Relaxed structures from a DFT study of SiCl adsorbed on Si-terminated C54-TiSi2(111)

They can include metastable forms and reference structures, such as a clean host or a free molecule. Learned potentials proposed many of the starting structures, and made any amorphous part.

A slab (ClSi49Ti24), relaxed in rev-vdW-DF2 with the first 30 atoms held:
74
Lattice="11.8869 0 0 -3.2621 11.4608 0 0 0 22.5" pbc="T T F"
Si 0.07 2.651 6
Si 6.014 2.651 6
Si 2.945 6.471 6
Si 8.889 6.471 6
Si -0.123 10.292 6
Si 5.82 10.292 6
Si 3.042 1.896 6.934
Si 8.986 1.896 6.934
Si -0.026 5.716 6.934
Si 5.917 5.716 6.934
Si 2.849 9.536 6.934
Si 8.792 9.536 6.934
Ti 5.072 0.384 7.256
Ti 11.016 0.384 7.256
Ti 2.004 4.204 7.256
Ti 7.947 4.204 7.256
Ti -1.065 8.024 7.256
Ti 4.879 8.024 7.256
Ti -0.968 3.448 8.19
Ti 4.975 3.448 8.19
Ti 1.907 7.269 8.19
Ti 7.85 7.269 8.19
Ti -1.162 11.089 8.19
Ti 4.782 11.089 8.19
Si 1.062 1.936 8.512
Si 7.005 1.936 8.512
Si 3.937 5.757 8.512
Si 9.88 5.757 8.512
Si 0.868 9.577 8.512
Si 6.812 9.577 8.512
Si 9.973 1.208 9.444
Si 0.915 5.03 9.449
Si 3.993 1.212 9.462
Si 6.87 5.032 9.466
Si -2.137 8.839 9.458
Si 3.796 8.85 9.455
Si 8.866 3.43 9.73
Si 2.905 3.463 9.713
Si -0.149 7.274 9.735
Si 5.798 7.277 9.732
Si 2.713 11.105 9.714
Si 8.684 11.084 9.734
Si -0.043 2.698 10.545
Si 2.794 6.527 10.54
Si 8.748 6.486 10.541
Si -0.263 10.343 10.55
Si 5.726 10.332 10.534
Si 5.912 2.723 10.636
Ti 7.974 1.17 11.084
Ti -1.072 4.992 11.134
Ti 4.827 5.032 11.079
Ti 1.785 8.832 11.129
Ti 7.754 8.821 11.127
Ti 2 1.196 11.163
Ti 4.956 0.413 11.925
Ti 10.891 0.44 11.889
Ti 7.81 4.231 11.895
Ti 1.844 4.259 11.882
Ti -1.223 8.078 11.898
Ti 4.751 8.085 11.89
Si 3.979 2.803 12.185
Si 3.662 10.36 12.168
Si 9.756 2.709 12.29
Si 0.734 6.566 12.258
Si 6.658 6.554 12.31
Si -2.306 10.39 12.268
Si 0.204 2.601 12.905
Si 9.013 6.424 12.901
Si 3.068 6.461 12.9
Si 0.022 10.232 12.915
Si 5.984 10.238 12.9
Si 6.577 2.11 13.031
Si 5.669 4.262 13.377
Cl 5.315 4.794 15.36

A slab (ClSi49Ti24), relaxed in rev-vdW-DF2 with the first 30 atoms held:
74
Lattice="11.8869 0 0 -3.2621 11.4608 0 0 0 22.5" pbc="T T F"
Si 0.07 2.651 6
Si 6.014 2.651 6
Si 2.945 6.471 6
Si 8.889 6.471 6
Si -0.123 10.292 6
Si 5.82 10.292 6
Si 3.042 1.896 6.934
Si 8.986 1.896 6.934
Si -0.026 5.716 6.934
Si 5.917 5.716 6.934
Si 2.849 9.536 6.934
Si 8.792 9.536 6.934
Ti 5.072 0.384 7.256
Ti 11.016 0.384 7.256
Ti 2.004 4.204 7.256
Ti 7.947 4.204 7.256
Ti -1.065 8.024 7.256
Ti 4.879 8.024 7.256
Ti -0.968 3.448 8.19
Ti 4.975 3.448 8.19
Ti 1.907 7.269 8.19
Ti 7.85 7.269 8.19
Ti -1.162 11.089 8.19
Ti 4.782 11.089 8.19
Si 1.062 1.936 8.512
Si 7.005 1.936 8.512
Si 3.937 5.757 8.512
Si 9.88 5.757 8.512
Si 0.868 9.577 8.512
Si 6.812 9.577 8.512
Si 0.928 5.025 9.449
Si 6.89 5.021 9.446
Si 3.996 1.203 9.454
Si 9.938 1.199 9.454
Si 3.812 8.841 9.452
Si -2.139 8.86 9.456
Si 2.921 3.448 9.722
Si 8.853 3.426 9.717
Si -0.16 7.277 9.723
Si 5.803 7.261 9.731
Si 2.73 11.084 9.731
Si 8.674 11.098 9.714
Si -0.058 2.687 10.534
Si 5.896 2.669 10.536
Si 8.757 6.531 10.537
Si 5.695 10.331 10.526
Si -0.247 10.361 10.639
Si 2.883 6.488 10.709
Ti 1.977 1.209 11.082
Ti 7.943 1.168 11.126
Ti -1.12 4.966 11.052
Ti 4.923 4.964 11.094
Ti 1.803 8.827 11.052
Ti 7.745 8.831 11.136
Ti 4.926 0.426 11.899
Ti 10.911 0.422 11.892
Ti 7.825 4.242 11.892
Ti 1.889 4.258 11.892
Ti -1.188 8.075 11.935
Ti 4.747 8.064 11.903
Si 9.783 2.722 12.248
Si 0.688 6.463 12.164
Si -2.189 10.41 12.245
Si 3.836 2.752 12.255
Si 6.701 6.542 12.275
Si 3.594 10.365 12.288
Si 0.238 2.616 12.894
Si 6.166 2.586 12.892
Si 9.045 6.388 12.895
Si 5.941 10.248 12.874
Si 0.175 10.154 13.089
Si 2.762 7.231 13.226
Si 0.619 8.004 13.964
Cl 0.034 7.422 15.897

A slab (ClSi49Ti24), relaxed in rev-vdW-DF2 with the first 30 atoms held:
74
Lattice="11.8869 0 0 -3.2621 11.4608 0 0 0 22.5" pbc="T T F"
Si 0.07 2.651 6
Si 6.014 2.651 6
Si 2.945 6.471 6
Si 8.889 6.471 6
Si -0.123 10.292 6
Si 5.82 10.292 6
Si 3.042 1.896 6.934
Si 8.986 1.896 6.934
Si -0.026 5.716 6.934
Si 5.917 5.716 6.934
Si 2.849 9.536 6.934
Si 8.792 9.536 6.934
Ti 5.072 0.384 7.256
Ti 11.016 0.384 7.256
Ti 2.004 4.204 7.256
Ti 7.947 4.204 7.256
Ti -1.065 8.024 7.256
Ti 4.879 8.024 7.256
Ti -0.968 3.448 8.19
Ti 4.975 3.448 8.19
Ti 1.907 7.269 8.19
Ti 7.85 7.269 8.19
Ti -1.162 11.089 8.19
Ti 4.782 11.089 8.19
Si 1.062 1.936 8.512
Si 7.005 1.936 8.512
Si 3.937 5.757 8.512
Si 9.88 5.757 8.512
Si 0.868 9.577 8.512
Si 6.812 9.577 8.512
Si 4 1.205 9.46
Si 9.937 1.205 9.458
Si 0.927 5.033 9.454
Si 6.874 5.02 9.465
Si -2.148 8.843 9.459
Si 3.824 8.846 9.453
Si 8.861 3.451 9.732
Si -0.15 7.282 9.726
Si 5.805 7.264 9.737
Si 2.74 11.079 9.741
Si 8.67 11.092 9.726
Si 2.92 3.447 9.752
Si 5.868 2.664 10.512
Si 2.836 6.514 10.537
Si 8.754 6.528 10.541
Si 5.712 10.342 10.54
Si -0.062 2.719 10.553
Si -0.236 10.35 10.603
Ti 1.96 1.187 11.012
Ti 7.937 1.173 11.146
Ti -1.087 5.019 11.121
Ti 4.87 4.996 11.138
Ti 1.81 8.817 11.109
Ti 7.756 8.844 11.16
Ti 4.904 0.403 11.905
Ti 10.891 0.428 11.892
Ti 1.859 4.274 11.899
Ti 7.801 4.256 11.903
Ti -1.187 8.09 11.903
Ti 4.748 8.079 11.891
Si 9.778 2.74 12.229
Si 0.759 6.562 12.209
Si 6.7 6.573 12.265
Si 3.605 10.353 12.276
Si -2.084 10.462 12.26
Si 3.667 2.659 12.488
Si 6.08 2.625 12.844
Si 0.251 2.583 12.917
Si 3.078 6.444 12.903
Si 9.035 6.426 12.9
Si 5.941 10.251 12.899
Si 0.414 9.839 13.205
Si 2.761 0.584 13.564
Cl 0.981 9.146 15.128

A slab (ClSi49Ti24), relaxed in rev-vdW-DF2 with the first 30 atoms held:
74
Lattice="11.8869 0 0 -3.2621 11.4608 0 0 0 22.5" pbc="T T F"
Si 0.07 2.651 6
Si 6.014 2.651 6
Si 2.945 6.471 6
Si 8.889 6.471 6
Si -0.123 10.292 6
Si 5.82 10.292 6
Si 3.042 1.896 6.934
Si 8.986 1.896 6.934
Si -0.026 5.716 6.934
Si 5.917 5.716 6.934
Si 2.849 9.536 6.934
Si 8.792 9.536 6.934
Ti 5.072 0.384 7.256
Ti 11.016 0.384 7.256
Ti 2.004 4.204 7.256
Ti 7.947 4.204 7.256
Ti -1.065 8.024 7.256
Ti 4.879 8.024 7.256
Ti -0.968 3.448 8.19
Ti 4.975 3.448 8.19
Ti 1.907 7.269 8.19
Ti 7.85 7.269 8.19
Ti -1.162 11.089 8.19
Ti 4.782 11.089 8.19
Si 1.062 1.936 8.512
Si 7.005 1.936 8.512
Si 3.937 5.757 8.512
Si 9.88 5.757 8.512
Si 0.868 9.577 8.512
Si 6.812 9.577 8.512
Si -2.141 8.844 9.449
Si 3.821 8.841 9.446
Si 4.006 1.201 9.452
Si 9.941 1.22 9.456
Si 0.927 5.024 9.454
Si 6.87 5.02 9.454
Si 2.924 3.443 9.731
Si 8.867 3.457 9.714
Si 5.784 7.246 9.717
Si -0.148 7.268 9.722
Si 2.735 11.081 9.731
Si 8.659 11.097 9.723
Si 5.889 2.691 10.526
Si 2.828 6.489 10.536
Si 8.761 6.507 10.534
Si 5.688 10.351 10.537
Si -0.054 2.72 10.639
Si -0.186 10.308 10.709
Ti 1.997 1.186 11.051
Ti 7.938 1.19 11.137
Ti -1.091 5.029 11.083
Ti 4.874 4.988 11.126
Ti 1.854 8.784 11.094
Ti 7.699 8.786 11.052
Ti 4.94 0.423 11.903
Ti 10.893 0.433 11.935
Ti 1.857 4.245 11.899
Ti 7.842 4.241 11.891
Ti -1.181 8.076 11.893
Ti 4.756 8.062 11.892
Si 9.889 2.768 12.245
Si 6.715 6.542 12.247
Si -2.381 10.282 12.163
Si 3.788 2.723 12.287
Si 0.767 6.572 12.256
Si 3.632 10.361 12.274
Si 6.134 2.606 12.874
Si 3.096 6.405 12.892
Si 9.056 6.435 12.895
Si 5.977 10.207 12.895
Si 0.367 2.512 13.088
Si -0.306 11.048 13.226
Si 0.814 0.362 13.964
Cl -3.036 11.236 15.895

A slab (ClSi49Ti24), relaxed in rev-vdW-DF2 with the first 30 atoms held:
74
Lattice="11.8869 0 0 -3.2621 11.4608 0 0 0 22.5" pbc="T T F"
Si 0.07 2.651 6
Si 6.014 2.651 6
Si 2.945 6.471 6
Si 8.889 6.471 6
Si -0.123 10.292 6
Si 5.82 10.292 6
Si 3.042 1.896 6.934
Si 8.986 1.896 6.934
Si -0.026 5.716 6.934
Si 5.917 5.716 6.934
Si 2.849 9.536 6.934
Si 8.792 9.536 6.934
Ti 5.072 0.384 7.256
Ti 11.016 0.384 7.256
Ti 2.004 4.204 7.256
Ti 7.947 4.204 7.256
Ti -1.065 8.024 7.256
Ti 4.879 8.024 7.256
Ti -0.968 3.448 8.19
Ti 4.975 3.448 8.19
Ti 1.907 7.269 8.19
Ti 7.85 7.269 8.19
Ti -1.162 11.089 8.19
Ti 4.782 11.089 8.19
Si 1.062 1.936 8.512
Si 7.005 1.936 8.512
Si 3.937 5.757 8.512
Si 9.88 5.757 8.512
Si 0.868 9.577 8.512
Si 6.812 9.577 8.512
Si 4.015 1.2 9.446
Si 9.939 1.204 9.449
Si 0.937 5.021 9.452
Si 6.873 5.04 9.456
Si -2.141 8.844 9.454
Si 3.801 8.84 9.454
Si 2.929 3.44 9.731
Si 8.852 3.456 9.723
Si -0.145 7.263 9.73
Si 5.799 7.277 9.714
Si 2.716 11.066 9.717
Si 8.671 11.088 9.722
Si 5.882 2.71 10.537
Si 2.821 6.511 10.526
Si -0.241 10.309 10.536
Si 5.692 10.327 10.534
Si 8.765 6.54 10.638
Si 0.008 2.667 10.709
Ti 2.048 1.143 11.094
Ti 7.892 1.145 11.052
Ti -1.072 5.006 11.051
Ti 4.87 5.01 11.137
Ti 1.806 8.808 11.126
Ti 7.727 8.849 11.083
Ti 4.95 0.421 11.892
Ti 10.9 0.436 11.893
Ti 1.871 4.243 11.902
Ti 7.824 4.253 11.935
Ti -1.211 8.066 11.898
Ti 4.773 8.061 11.891
Si 9.699 2.641 12.164
Si 6.82 6.588 12.245
Si 3.646 10.362 12.248
Si 3.826 2.721 12.274
Si 0.719 6.543 12.287
Si -2.301 10.392 12.255
Si 6.17 2.566 12.895
Si 3.065 6.426 12.874
Si 0.027 10.226 12.892
Si 5.987 10.255 12.895
Si 9.185 6.335 13.088
Si -0.113 3.409 13.226
Si 9.632 4.184 13.963
Cl 9.046 3.603 15.896

A slab (ClSi49Ti24), relaxed in rev-vdW-DF2 with the first 30 atoms held:
74
Lattice="11.8869 0 0 -3.2621 11.4608 0 0 0 22.5" pbc="T T F"
Si 0.07 2.651 6
Si 6.014 2.651 6
Si 2.945 6.471 6
Si 8.889 6.471 6
Si -0.123 10.292 6
Si 5.82 10.292 6
Si 3.042 1.896 6.934
Si 8.986 1.896 6.934
Si -0.026 5.716 6.934
Si 5.917 5.716 6.934
Si 2.849 9.536 6.934
Si 8.792 9.536 6.934
Ti 5.072 0.384 7.256
Ti 11.016 0.384 7.256
Ti 2.004 4.204 7.256
Ti 7.947 4.204 7.256
Ti -1.065 8.024 7.256
Ti 4.879 8.024 7.256
Ti -0.968 3.448 8.19
Ti 4.975 3.448 8.19
Ti 1.907 7.269 8.19
Ti 7.85 7.269 8.19
Ti -1.162 11.089 8.19
Ti 4.782 11.089 8.19
Si 1.062 1.936 8.512
Si 7.005 1.936 8.512
Si 3.937 5.757 8.512
Si 9.88 5.757 8.512
Si 0.868 9.577 8.512
Si 6.812 9.577 8.512
Si 9.927 1.21 9.45
Si 3.835 8.848 9.444
Si 3.994 1.212 9.466
Si 0.921 5.029 9.455
Si 6.875 5.018 9.457
Si -2.144 8.852 9.463
Si 2.924 3.457 9.733
Si 8.862 3.453 9.736
Si -0.162 7.284 9.714
Si 5.809 7.263 9.735
Si 2.729 11.07 9.73
Si 8.655 11.102 9.713
Si -0.081 2.706 10.539
Si 5.873 2.665 10.54
Si 2.851 6.511 10.534
Si 8.748 6.522 10.549
Si 5.707 10.338 10.545
Si -0.225 10.362 10.636
Ti 1.952 1.211 11.079
Ti 7.939 1.171 11.135
Ti -1.091 5.011 11.13
Ti 4.879 4.999 11.127
Ti 1.838 8.809 11.084
Ti 7.75 8.835 11.163
Ti 4.935 0.41 11.894
Ti 10.856 0.438 11.882
Ti 1.875 4.264 11.89
Ti 7.788 4.257 11.898
Ti -1.182 8.053 11.925
Ti 4.753 8.08 11.889
Si 0.787 6.539 12.17
Si -2.158 10.442 12.185
Si 3.78 2.733 12.313
Si 9.745 2.745 12.26
Si 6.705 6.569 12.267
Si 3.616 10.349 12.29
Si 0.192 2.64 12.9
Si 6.136 2.603 12.899
Si 3.109 6.417 12.901
Si 9.032 6.412 12.915
Si 5.952 10.243 12.905
Si 0.44 9.747 13.031
Si 2.795 0.441 13.376
Cl 2.446 0.964 15.362
